Relaxed surfaces of MgHgSn2P4 (I-42m)

Miller indices refer to the conventional cell with roughly a = 5.8 Å, c = 11.7 Å. A slab's termination, or an adsorbate's site, needn't be the most stable one. Unless it was free, the lattice is the bulk crystal's, which may come from another functional.

A (100) slab (4 Hg, 4 Mg, 16 P and 8 Sn atoms), relaxed in r2SCAN+rVV10:
32
Lattice="5.7623 0 0 0 11.9736 0 0 0 25.8103" pbc="T T F"
P 3.544 0.775 7.618
P 2.218 11.199 7.618
Sn 2.353 3.107 8.263
Sn 3.409 8.867 8.263
Mg 0 0 8.634
Hg 0 5.987 9.372
P 4.161 4.255 9.898
P 1.601 7.718 9.898
P 1.357 1.543 10.063
P 4.405 10.43 10.063
Mg 2.881 5.987 11.324
Hg 2.881 0 11.432
Sn 5.653 2.945 11.513
Sn 0.11 9.028 11.513
P 1.394 4.531 12.799
P 4.369 7.443 12.799
P 4.275 1.456 13.011
P 1.488 10.517 13.011
Sn 2.771 3.041 14.298
Sn 2.991 8.932 14.298
Hg 0 5.987 14.379
Mg 0 0 14.486
P 4.238 4.444 15.747
P 1.524 7.53 15.747
P 1.28 1.731 15.912
P 4.482 10.242 15.912
Hg 2.881 0 16.439
Mg 2.881 5.987 17.176
Sn 5.235 2.88 17.547
Sn 0.528 9.093 17.547
P 0.663 5.212 18.193
P 5.099 6.762 18.193

A (100) slab (4 Hg, 4 Mg, 16 P and 8 Sn atoms), relaxed in r2SCAN+rVV10 with the first 16 atoms held:
32
Lattice="5.7623 0 0 0 11.9736 0 0 0 24.4213" pbc="T T F"
Hg 2.881 0 10.041
Sn 0 2.993 10.041
Mg 2.881 5.987 10.041
Sn 0 8.98 10.041
P 4.339 1.494 11.499
P 1.458 4.493 11.465
P 4.305 7.481 11.465
P 1.423 10.479 11.499
Mg 0 0 12.922
Sn 2.881 2.993 12.922
Hg 0 5.987 12.922
Sn 2.881 8.98 12.922
P 1.423 1.494 14.346
P 4.339 10.479 14.346
P 4.305 4.493 14.38
P 1.458 7.481 14.38
Sn 3.472 2.319 7.022
Sn 2.29 9.654 7.022
Mg 0 0 7.494
Hg 0 5.987 7.971
P 1.504 1.624 8.495
P 4.157 4.303 8.545
P 1.606 7.671 8.545
P 4.258 10.35 8.495
Sn 0.125 3.123 15.85
Sn 5.637 8.851 15.85
Hg 2.881 0 15.852
Mg 2.881 5.987 15.949
P 5.039 0.753 16.989
P 0.724 11.221 16.989
P 0.763 5.241 17.313
P 4.999 6.733 17.313

A (001) slab (3 Hg, 3 Mg, 12 P and 6 Sn atoms), relaxed in r2SCAN+rVV10 with the first 12 atoms held:
24
Lattice="5.7623 0 0 0 5.7623 0 0 0 30.7861" pbc="T T F"
P 4.305 1.458 11.653
P 1.458 4.305 11.653
Hg 0 0 13.147
Mg 2.881 2.881 13.147
P 1.458 1.458 14.641
P 4.305 4.305 14.641
Sn 2.881 0 16.14
Sn 0 2.881 16.14
P 4.339 1.423 17.639
P 1.423 4.339 17.639
Mg 0 0 19.134
Hg 2.881 2.881 19.134
Hg 1.958 3.805 6.849
Mg 0.151 5.612 7.701
P 1.577 1.585 8.618
P 4.177 4.186 8.618
Sn 2.887 0.002 10.145
Sn 5.76 2.876 10.145
P 1.372 1.373 20.617
P 4.39 4.39 20.617
Sn 2.881 0.001 22.136
Sn 5.762 2.881 22.136
P 3.665 2.097 23.615
P 2.093 3.669 23.616

A (105) slab (10 Hg, 10 Mg, 40 P and 20 Sn atoms), relaxed in r2SCAN+rVV10 with the first 30 atoms held:
80
Lattice="5.7623 0 0 0 31.2006 0 0 0 25.921" pbc="T T F"
P 4.305 0.378 11.034
P 1.423 15.978 11.034
Sn 0 11.428 11.302
Sn 2.881 27.028 11.302
P 1.458 6.846 11.583
P 4.339 22.446 11.583
Hg 0 2.298 11.855
Hg 2.881 17.898 11.855
P 4.339 13.349 12.127
P 1.458 28.95 12.127
Sn 2.881 8.767 12.408
Sn 0 24.368 12.408
P 4.305 4.217 12.675
P 1.423 19.817 12.675
Mg 0 15.237 12.96
Mg 2.881 30.838 12.96
P 1.423 10.657 13.246
P 4.305 26.257 13.246
Sn 0 6.107 13.513
Sn 2.881 21.707 13.513
P 1.458 1.525 13.794
P 4.339 17.125 13.794
Hg 2.881 12.577 14.066
Hg 0 28.177 14.066
P 4.339 8.028 14.338
P 1.458 23.629 14.338
Sn 2.881 3.446 14.619
Sn 0 19.047 14.619
P 1.423 14.496 14.887
P 4.305 30.097 14.887
P 5.053 1.248 7.408
P 2.172 16.849 7.408
P 3.694 15.376 7.955
P 0.813 30.976 7.955
P 4.248 5.502 8.397
P 1.367 21.102 8.397
Sn 5.551 3.425 8.633
Sn 2.67 19.026 8.633
Sn 2.89 0.99 9.051
Sn 0.009 16.59 9.051
Mg 2.779 10.757 9.245
P 1.091 12.453 9.207
Mg 5.66 26.357 9.245
P 3.972 28.053 9.207
Hg 5.513 7.017 9.809
Hg 2.632 22.618 9.809
P 1.75 3.035 10.029
P 4.631 18.635 10.029
Sn 2.843 14.126 10.161
Sn 5.724 29.726 10.161
P 4.402 9.403 10.412
P 1.521 25.003 10.412
Mg 3.033 5.079 10.664
Mg 0.152 20.679 10.664
P 1.53 5.473 15.445
Mg 0.144 9.897 15.363
P 4.411 21.073 15.445
Mg 3.025 25.497 15.363
Sn 5.688 0.751 15.743
Sn 2.806 16.351 15.743
P 4.458 11.836 15.93
P 1.577 27.436 15.93
Hg 2.654 8.025 16.156
Hg 5.535 23.625 16.156
P 4.04 2.507 16.651
P 1.159 18.108 16.651
Sn 0.053 13.769 16.863
Sn 2.934 29.37 16.863
Mg 0.136 4.1 16.965
Mg 3.017 19.7 16.965
P 1.336 9.417 17.556
P 4.217 25.018 17.556
P 3.702 15.127 17.878
P 0.821 30.728 17.878
Sn 3.154 11.247 18.083
Sn 0.272 26.848 18.083
Hg 1.472 2.308 18.504
P 2.111 13.734 18.507
Hg 4.354 17.909 18.504
P 4.992 29.334 18.507
